Relaxed surfaces of Ca2CuFeO3S (P4/nmm)

Miller indices refer to the conventional cell with roughly a = 3.9 Å, c = 14.9 Å. A slab's termination, or an adsorbate's site, needn't be the most stable one. Unless it was free, the lattice is the bulk crystal's, which may come from another functional.

A (102) slab (32 Ca, 16 Cu, 16 Fe, 48 O and 16 S atoms), relaxed in r2SCAN with the first 64 atoms held:
128
Lattice="7.6008 0 0 0 16.7723 0 0 0 29.7539" pbc="T T F"
O 2.85 2.812 11.91
O 6.651 2.812 11.91
Fe 0.95 7.034 11.925
Fe 4.75 7.034 11.925
Ca 0.95 15.421 11.925
Ca 4.75 15.421 11.925
O 2.85 7.34 12.081
O 6.651 7.34 12.081
Cu 0.95 12.036 12.336
Cu 4.75 12.036 12.336
O 2.85 16.732 12.592
O 6.651 16.732 12.592
Ca 2.85 4.8 12.921
Ca 6.651 4.8 12.921
S 2.85 13.332 12.995
S 6.651 13.332 12.995
Ca 0.95 1.639 13.445
Ca 4.75 1.639 13.445
S 0.95 9.879 13.371
S 4.75 9.879 13.371
O 0.95 6.479 13.775
O 4.75 6.479 13.775
Cu 2.85 11.175 14.03
Cu 6.651 11.175 14.03
O 0.95 15.871 14.286
O 4.75 15.871 14.286
Ca 2.85 7.79 14.441
Ca 6.651 7.79 14.441
Fe 2.85 16.177 14.441
Fe 6.651 16.177 14.441
O 0.95 3.627 14.456
O 4.75 3.627 14.456
O 2.85 1.09 15.298
O 6.651 1.09 15.298
Fe 0.95 5.312 15.313
Fe 4.75 5.312 15.313
Ca 0.95 13.699 15.313
Ca 4.75 13.699 15.313
O 2.85 5.618 15.468
O 6.651 5.618 15.468
Cu 0.95 10.314 15.724
Cu 4.75 10.314 15.724
O 2.85 15.009 15.979
O 6.651 15.009 15.979
Ca 2.85 3.078 16.309
Ca 6.651 3.078 16.309
S 2.85 11.61 16.383
S 6.651 11.61 16.383
S 0.95 8.156 16.759
S 4.75 8.156 16.759
Ca 0.95 16.689 16.833
Ca 4.75 16.689 16.833
O 0.95 4.757 17.162
O 4.75 4.757 17.162
Cu 2.85 9.453 17.418
Cu 6.651 9.453 17.418
O 0.95 14.148 17.673
O 4.75 14.148 17.673
O 0.95 1.904 17.844
O 4.75 1.904 17.844
Ca 2.85 6.068 17.829
Ca 6.651 6.068 17.829
Fe 2.85 14.454 17.829
Fe 6.651 14.454 17.829
O 0.952 2.522 7.438
O 4.752 2.522 7.438
Fe 2.852 2.866 7.79
Fe 6.653 2.866 7.791
Ca 0.952 0.316 8.633
Ca 4.753 0.316 8.633
O 2.852 4.316 8.94
O 6.652 4.316 8.939
O 2.852 1.511 9.124
O 6.653 1.511 9.124
Cu 0.953 13.731 9.423
Cu 4.754 13.731 9.423
S 2.853 15.012 9.404
S 6.654 15.012 9.404
Ca 2.851 6.37 9.81
Ca 6.651 6.37 9.81
S 0.953 11.503 9.95
S 4.753 11.503 9.95
Ca 0.951 3.377 10.115
Ca 4.751 3.377 10.115
O 0.951 7.925 10.171
O 4.751 7.925 10.171
Cu 2.852 12.624 10.715
Cu 6.653 12.624 10.715
O 0.951 0.835 10.894
O 4.751 0.835 10.894
Ca 2.853 9.464 10.904
Ca 6.653 9.464 10.904
Fe 2.851 1.122 11.064
Fe 6.651 1.122 11.064
O 0.951 5.278 11.22
O 4.751 5.278 11.22
O 2.85 16.211 18.534
O 6.65 16.211 18.534
Fe 0.95 3.595 18.69
Fe 4.75 3.595 18.69
Ca 0.948 12.024 18.85
Ca 4.748 12.024 18.85
O 2.85 3.882 18.86
O 6.65 3.882 18.86
Cu 0.948 8.865 19.039
Cu 4.748 8.865 19.039
Ca 2.849 1.34 19.639
Ca 6.65 1.34 19.639
O 2.85 13.564 19.583
O 6.65 13.564 19.583
S 2.847 9.986 19.803
S 6.648 9.986 19.803
Ca 0.949 15.118 19.944
Ca 4.75 15.118 19.944
Cu 2.847 7.758 20.331
Cu 6.648 7.758 20.331
S 0.947 6.476 20.35
S 4.747 6.476 20.35
O 0.948 3.205 20.63
O 4.749 3.205 20.63
O 0.949 0.4 20.814
O 4.749 0.4 20.815
Ca 2.848 4.401 21.121
Ca 6.649 4.401 21.121
Fe 0.948 1.851 21.964
Fe 4.749 1.851 21.963
O 2.849 2.194 22.316
O 6.649 2.194 22.316

A (101) slab (24 Ca, 12 Cu, 12 Fe, 36 O and 12 S atoms), relaxed in r2SCAN with the first 40 atoms held:
96
Lattice="7.6008 0 0 3.8004 15.4266 0 0 0 25.792" pbc="T T F"
Fe 4.75 8.818 10.831
Fe 8.551 8.818 10.831
O 2.85 9.151 10.916
O 6.651 9.151 10.916
O 0.95 2.531 11.193
O 4.75 2.531 11.193
Fe 2.85 2.863 11.278
Fe 6.651 2.863 11.278
S 4.75 11.911 11.617
S 8.551 11.911 11.617
O 2.85 4.696 11.744
O 6.651 4.696 11.744
Cu 6.651 13.32 11.975
Cu 10.451 13.32 11.975
Ca 2.85 6.857 12.293
Ca 6.651 6.857 12.293
Ca 0.95 0.637 12.673
Ca 4.75 0.637 12.673
O 4.75 8.683 12.757
O 8.551 8.683 12.757
O 2.85 2.062 13.035
O 6.651 2.062 13.035
Ca 2.85 10.108 13.119
Ca 6.651 10.108 13.119
Ca 4.75 3.888 13.499
Ca 8.551 3.888 13.499
Cu 4.75 12.852 13.817
Cu 8.551 12.852 13.817
O 4.75 6.049 14.048
O 8.551 6.049 14.048
S 6.651 14.261 14.175
S 10.451 14.261 14.175
Fe 4.75 7.882 14.514
Fe 8.551 7.882 14.514
O 2.85 8.215 14.599
O 6.651 8.215 14.599
O 0.95 1.594 14.877
O 4.75 1.594 14.877
Fe 2.85 1.927 14.961
Fe 6.651 1.927 14.961
O 0.95 3.457 7.448
O 4.75 3.457 7.448
Fe 2.85 3.854 7.707
Fe 6.65 3.854 7.707
S 4.75 12.84 7.953
S 8.551 12.84 7.953
O 2.849 5.512 8.528
O 6.649 5.513 8.528
Cu 6.65 13.833 8.582
Cu 10.451 13.833 8.582
Ca 2.85 7.69 8.917
Ca 6.651 7.69 8.917
O 4.751 9.288 8.918
O 8.551 9.288 8.918
Ca 0.95 1.545 9.055
Ca 4.75 1.545 9.055
Ca 2.85 10.934 9.244
Ca 6.651 10.934 9.244
O 2.85 2.813 9.3
O 6.651 2.813 9.3
Ca 4.75 4.847 9.875
Ca 8.55 4.847 9.875
Cu 4.75 13.703 10.188
Cu 8.55 13.703 10.188
O 4.75 6.95 10.539
O 8.55 6.95 10.539
S 6.651 15.25 10.456
S 10.451 15.25 10.456
O 2.851 3.795 15.253
O 6.651 3.795 15.253
S 4.751 10.922 15.336
S 8.551 10.922 15.336
Cu 6.651 12.469 15.604
Cu 10.452 12.469 15.604
Ca 2.851 5.899 15.917
Ca 6.651 5.899 15.917
O 4.751 7.933 16.492
O 8.551 7.933 16.492
Ca 4.75 15.238 16.548
Ca 8.551 15.238 16.548
Ca 2.85 9.201 16.737
Ca 6.651 9.201 16.737
O 2.85 1.457 16.874
O 6.651 1.457 16.874
Ca 0.95 3.055 16.875
Ca 4.75 3.055 16.875
Cu 4.751 12.339 17.21
Cu 8.551 12.339 17.21
O 4.752 5.233 17.264
O 8.552 5.233 17.264
S 6.651 13.332 17.839
S 10.451 13.332 17.839
Fe 4.751 6.892 18.085
Fe 8.551 6.892 18.085
O 2.851 7.289 18.344
O 6.651 7.289 18.344

A (203) slab (48 Ca, 24 Cu, 24 Fe, 72 O and 24 S atoms), relaxed in r2SCAN with the first 88 atoms held:
192
Lattice="7.6008 0 0 3.8004 32.0021 0 0 0 27.9347" pbc="T T F"
O 2.85 8.258 11.547
O 6.651 8.258 11.547
O 4.75 24.259 11.547
O 8.551 24.259 11.547
Ca 4.75 19.411 11.732
Ca 8.551 19.411 11.732
S 2.85 14.313 11.822
S 6.651 14.313 11.822
O 2.85 3.738 11.857
O 6.651 3.738 11.857
Ca 6.651 25.633 12.071
Ca 10.451 25.633 12.071
Ca 4.75 31.601 12.313
Ca 8.551 31.601 12.313
O 4.75 21.495 12.527
O 8.551 21.495 12.527
S 4.75 10.919 12.562
S 8.551 10.919 12.562
Ca 2.85 5.821 12.652
Ca 6.651 5.821 12.652
O 2.85 0.973 12.837
O 6.651 0.973 12.837
O 4.75 16.974 12.837
O 8.551 16.974 12.837
Fe 2.85 17.295 12.959
Fe 6.651 17.295 12.959
Cu 2.85 12.278 13.08
Cu 6.651 12.278 13.08
Cu 4.75 28.279 13.08
Cu 8.551 28.279 13.08
Fe 4.75 23.262 13.2
Fe 8.551 23.262 13.2
O 0.95 7.581 13.323
O 4.75 7.581 13.323
O 2.85 23.583 13.323
O 6.651 23.583 13.323
Ca 0.95 2.733 13.508
Ca 4.75 2.733 13.508
O 2.85 19.062 13.633
O 6.651 19.062 13.633
S 6.651 29.637 13.598
S 10.451 29.637 13.598
Ca 2.85 8.955 13.846
Ca 6.651 8.955 13.846
Ca 4.75 14.923 14.088
Ca 8.551 14.923 14.088
O 0.95 4.817 14.302
O 4.75 4.817 14.302
S 4.75 26.243 14.337
S 8.551 26.243 14.337
Ca 2.85 21.145 14.427
Ca 6.651 21.145 14.427
O 0.95 0.296 14.612
O 4.75 0.296 14.612
O 2.85 16.297 14.612
O 6.651 16.297 14.612
Fe 2.85 0.617 14.734
Fe 6.651 0.617 14.734
Cu 4.75 11.601 14.855
Cu 8.551 11.601 14.855
Cu 6.651 27.602 14.855
Cu 10.451 27.602 14.855
Fe 0.95 6.584 14.976
Fe 4.75 6.584 14.976
O 2.85 6.904 15.098
O 6.651 6.904 15.098
O 4.75 22.906 15.098
O 8.551 22.906 15.098
Ca 4.75 18.057 15.283
Ca 8.551 18.057 15.283
O 2.85 2.384 15.408
O 6.651 2.384 15.408
S 2.85 12.959 15.373
S 6.651 12.959 15.373
Ca 6.651 24.279 15.622
Ca 10.451 24.279 15.622
Ca 4.75 30.247 15.864
Ca 8.551 30.247 15.864
S 4.75 9.565 16.113
S 8.551 9.565 16.113
O 4.75 20.141 16.078
O 8.551 20.141 16.078
Ca 2.85 4.467 16.203
Ca 6.651 4.467 16.203
O 4.75 15.62 16.388
O 8.551 15.62 16.388
O 6.651 31.621 16.388
O 10.451 31.621 16.388
O 0.949 3 7.443
O 4.749 3 7.443
Fe 2.85 3.381 7.746
Fe 6.65 3.381 7.746
Ca 0.949 0.951 8.848
Ca 4.75 0.951 8.848
O 2.848 4.942 8.751
O 6.649 4.942 8.751
S 4.75 12.313 8.997
S 8.551 12.313 8.997
O 2.849 2.182 9.23
O 6.65 2.182 9.23
O 4.75 18.314 9.229
O 8.551 18.314 9.229
Ca 2.851 7.044 9.415
Ca 6.651 7.044 9.415
Fe 2.851 18.685 9.505
Fe 6.651 18.685 9.505
O 4.751 8.699 9.584
O 8.551 8.699 9.584
Cu 2.85 13.201 9.753
Cu 6.65 13.201 9.753
S 6.65 30.973 9.819
S 10.451 30.973 9.819
Ca 0.949 4.133 10.007
Ca 4.749 4.133 10.007
Cu 4.75 29.718 9.979
Cu 8.551 29.718 9.979
Ca 2.85 10.24 10.069
Ca 6.651 10.24 10.069
O 2.849 20.26 10.503
O 6.649 20.26 10.503
Ca 4.75 16.236 10.604
Ca 8.551 16.236 10.604
S 4.75 27.582 10.755
S 8.551 27.582 10.755
O 0.95 6.169 10.892
O 4.75 6.169 10.892
O 2.85 17.464 10.99
O 6.651 17.464 10.99
O 0.95 1.666 11.06
O 4.75 1.666 11.06
Fe 2.85 1.969 11.185
Fe 6.65 1.969 11.185
Ca 2.851 22.376 11.187
Ca 6.651 22.376 11.187
Cu 4.75 12.85 11.329
Cu 8.551 12.85 11.329
Fe 4.751 8.012 11.424
Fe 8.551 8.012 11.424
Cu 6.651 28.727 11.388
Cu 10.451 28.727 11.388
Fe 2.85 15.866 16.511
Fe 6.651 15.866 16.511
Cu 4.751 27.153 16.547
Cu 8.551 27.153 16.547
Cu 2.85 11.028 16.606
Cu 6.651 11.028 16.606
Ca 0.95 1.503 16.748
Ca 4.75 1.503 16.748
Fe 4.751 21.91 16.749
Fe 8.551 21.91 16.749
O 0.95 6.415 16.944
O 4.751 6.415 16.944
O 2.851 22.213 16.875
O 6.651 22.213 16.875
O 2.851 17.71 17.043
O 6.651 17.71 17.043
S 6.651 28.298 17.18
S 10.451 28.298 17.18
Ca 2.85 7.643 17.331
Ca 6.651 7.643 17.331
O 0.951 3.619 17.431
O 4.752 3.619 17.431
Ca 4.751 13.638 17.866
Ca 8.551 13.638 17.866
Ca 2.851 19.746 17.928
Ca 6.652 19.746 17.928
Cu 6.651 26.162 17.955
Cu 10.451 26.162 17.955
S 4.751 24.908 18.116
S 8.551 24.908 18.116
Cu 4.751 10.678 18.182
Cu 8.551 10.678 18.182
Fe 0.95 5.193 18.43
Fe 4.75 5.193 18.43
O 2.85 15.18 18.35
O 6.65 15.18 18.35
Ca 4.75 16.835 18.52
Ca 8.551 16.835 18.52
O 2.851 5.564 18.706
O 6.651 5.564 18.706
O 4.751 21.696 18.705
O 8.552 21.696 18.705
S 2.85 11.565 18.937
S 6.651 11.565 18.937
Ca 2.851 22.928 19.086
Ca 6.651 22.928 19.086
O 4.752 18.937 19.183
O 8.553 18.937 19.183
Fe 4.751 20.498 20.189
Fe 8.552 20.498 20.189
O 2.852 20.879 20.491
O 6.652 20.879 20.491
